Relaxed structures: Fm-3m ThP(100) on Immm Na2PtO2(010)

5 cells of ThP(100) on 3 of Na2PtO2(010), with [031] along [001]; the film is strained by +1.6% and +1.0% in the plane and −0.1% along its normal. The learned potential PET-MAD placed the film on the substrate, for up to three pairs of terminations. DFT then relaxed up to 6 Å on each side of the interface, with the rest of the substrate held and the rest of the film rigid, and the same atoms of each slab alone.

The interface (48 Na, 48 O, 20 P, 24 Pt and 20 Th atoms), relaxed in r2SCAN+rVV10:
160
Lattice="0 9.351 0 -9.4078 0 0 0 0 40.96" pbc="T T F"
O -6.273 5.975 6.744
O -3.137 5.975 6.744
O -0.001 5.975 6.744
Na -7.84 1.813 6.764
Na -4.704 1.813 6.764
Na -1.568 1.813 6.764
O -6.272 3.378 6.75
O -3.136 3.378 6.75
O 0 3.378 6.75
Pt -7.842 4.676 6.786
Pt -4.706 4.676 6.786
Pt -1.57 4.676 6.786
Na -7.838 7.54 6.768
Na -4.702 7.54 6.768
Na -1.566 7.54 6.768
Pt -6.274 9.349 8.946
Pt -3.138 9.349 8.946
Pt -0.002 9.349 8.946
O -7.843 1.315 8.989
O -4.707 1.315 8.989
O -1.571 1.315 8.989
Na -6.276 3.062 9.023
Na -3.14 3.062 9.023
Na -0.004 3.062 9.023
Na -6.271 6.29 9.023
Na -3.135 6.29 9.023
Na 0.001 6.29 9.023
O -7.841 8.034 8.989
O -4.705 8.034 8.989
O -1.569 8.034 8.989
Na -7.84 1.646 11.278
Na -4.704 1.646 11.278
Na -1.568 1.646 11.278
O -6.272 3.351 11.278
O -3.136 3.351 11.278
O 0 3.351 11.278
Pt -7.84 4.676 11.278
Pt -4.704 4.676 11.278
Pt -1.568 4.676 11.278
O -6.272 6 11.278
O -3.136 6 11.278
O 0 6 11.278
Na -7.84 7.705 11.278
Na -4.704 7.705 11.278
Na -1.568 7.705 11.278
Pt -6.272 0 13.548
Pt -3.136 0 13.548
Pt 0 0 13.548
O -7.84 1.325 13.548
O -4.704 1.325 13.548
O -1.568 1.325 13.548
Na -6.272 3.03 13.548
Na -3.136 3.03 13.548
Na 0 3.03 13.548
Na -6.272 6.321 13.548
Na -3.136 6.321 13.548
Na 0 6.321 13.548
O -7.84 8.026 13.548
O -4.704 8.026 13.548
O -1.568 8.026 13.548
Na -7.84 1.646 15.817
Na -4.704 1.646 15.817
Na -1.568 1.646 15.817
O -6.272 3.351 15.817
O -3.136 3.351 15.817
O 0 3.351 15.817
Pt -7.84 4.676 15.817
Pt -4.704 4.676 15.817
Pt -1.568 4.676 15.817
O -6.272 6 15.817
O -3.136 6 15.817
O 0 6 15.817
Na -7.84 7.705 15.817
Na -4.704 7.705 15.817
Na -1.568 7.705 15.817
Pt -6.27 0 18.105
Pt -3.136 0.003 18.105
Pt 0.001 0.001 18.088
O -7.839 1.317 18.06
O -4.702 1.318 18.116
O -1.567 1.32 18.107
Na -6.257 3.039 18.078
Na -3.138 3.038 18.104
Na -0.009 3.039 18.072
Na -9.397 6.314 18.073
Na -6.268 6.316 18.105
Na -3.15 6.314 18.078
O -7.839 8.034 18.107
O -4.704 8.035 18.115
O -1.567 8.036 18.059
Na -7.848 1.648 20.266
O -6.265 3.351 20.344
O -0.001 3.361 20.338
O -9.403 5.995 20.339
O -3.139 6.006 20.346
Na -1.557 7.708 20.265
Na -4.681 1.61 20.403
Na -1.557 1.648 20.422
O -3.136 3.351 20.402
Pt -7.833 4.679 20.367
Pt -4.702 4.678 20.373
Pt -1.571 4.678 20.368
O -6.269 6.006 20.403
Na -7.847 7.709 20.422
Na -4.723 7.747 20.402
O -7.823 1.253 22.473
Na -6.253 2.899 22.531
Na -3.15 6.46 22.533
O -1.58 8.106 22.471
Na -9.241 3.104 22.581
Na -0.163 6.256 22.582
Pt -9.405 0.004 22.699
Pt -3.091 0.068 22.67
Na -3.205 3.058 22.726
Na -6.197 6.301 22.725
Pt -6.311 9.292 22.672
O -1.48 1.43 22.849
O -4.769 1.266 22.858
O -7.921 7.928 22.851
O -4.633 8.094 22.858
Th -4.697 0.001 25.225
P -9.399 4.676 25.241
Th -1.006 1.735 25.402
Th -8.386 7.619 25.403
P -3.748 2.798 25.546
P -5.643 6.555 25.545
P -7.503 1.03 25.597
P -1.889 8.323 25.596
Th -6.6 3.8 25.719
Th -2.791 5.553 25.719
P -4.696 0.001 28.316
P -0.931 1.868 28.35
Th -9.4 4.676 28.383
P -8.46 7.485 28.351
Th -7.518 0.931 28.466
Th -3.758 2.789 28.457
P -6.579 3.745 28.46
P -2.812 5.608 28.46
Th -5.633 6.564 28.456
Th -1.874 8.422 28.465
Th -4.694 0 31.33
P -7.519 0.935 31.338
Th -0.931 1.871 31.33
P -3.755 2.805 31.338
Th -6.576 3.741 31.33
P -9.4 4.676 31.338
Th -2.813 5.611 31.33
P -5.637 6.546 31.338
Th -8.457 7.481 31.33
P -1.874 8.416 31.338
Th -7.512 0.93 34.097
Th -3.749 2.8 34.097
Th -9.394 4.671 34.097
Th -5.631 6.541 34.097
Th -1.868 8.411 34.097
P -0.925 1.867 34.31
P -6.57 3.737 34.31
P -2.807 5.607 34.31
P -8.451 7.478 34.31
P -4.688 9.348 34.31

The strained slab of Fm-3m ThP(100) alone (20 P and 20 Th atoms), relaxed in r2SCAN+rVV10:
40
Lattice="0 9.351 0 -9.4078 0 0 0 0 22.4" pbc="T T F"
P -7.511 0.935 6.758
P -3.748 2.805 6.758
P -9.393 4.675 6.759
P -5.63 6.545 6.759
P -1.867 8.416 6.758
Th -4.689 0 6.967
Th -0.926 1.87 6.967
Th -6.571 3.74 6.966
Th -2.807 5.61 6.966
Th -8.452 7.481 6.967
P -4.692 0.002 9.748
P -0.929 1.872 9.748
P -6.573 3.742 9.747
P -2.81 5.612 9.748
P -8.455 7.482 9.748
Th -7.514 0.936 9.762
Th -3.751 2.807 9.762
Th -9.396 4.677 9.762
Th -5.633 6.547 9.762
Th -1.869 8.418 9.762
Th -4.692 0.003 12.647
Th -0.929 1.873 12.647
Th -6.573 3.743 12.647
Th -2.81 5.613 12.647
Th -8.455 7.484 12.647
P -7.516 0.938 12.655
P -3.753 2.808 12.655
P -9.398 4.678 12.655
P -5.635 6.548 12.655
P -1.871 8.418 12.655
Th -7.51 0.932 15.414
Th -3.747 2.803 15.414
Th -9.392 4.673 15.414
Th -5.628 6.543 15.414
Th -1.865 8.413 15.414
P -0.923 1.869 15.628
P -6.567 3.739 15.628
P -2.804 5.61 15.628
P -8.449 7.48 15.628
P -4.686 9.35 15.628
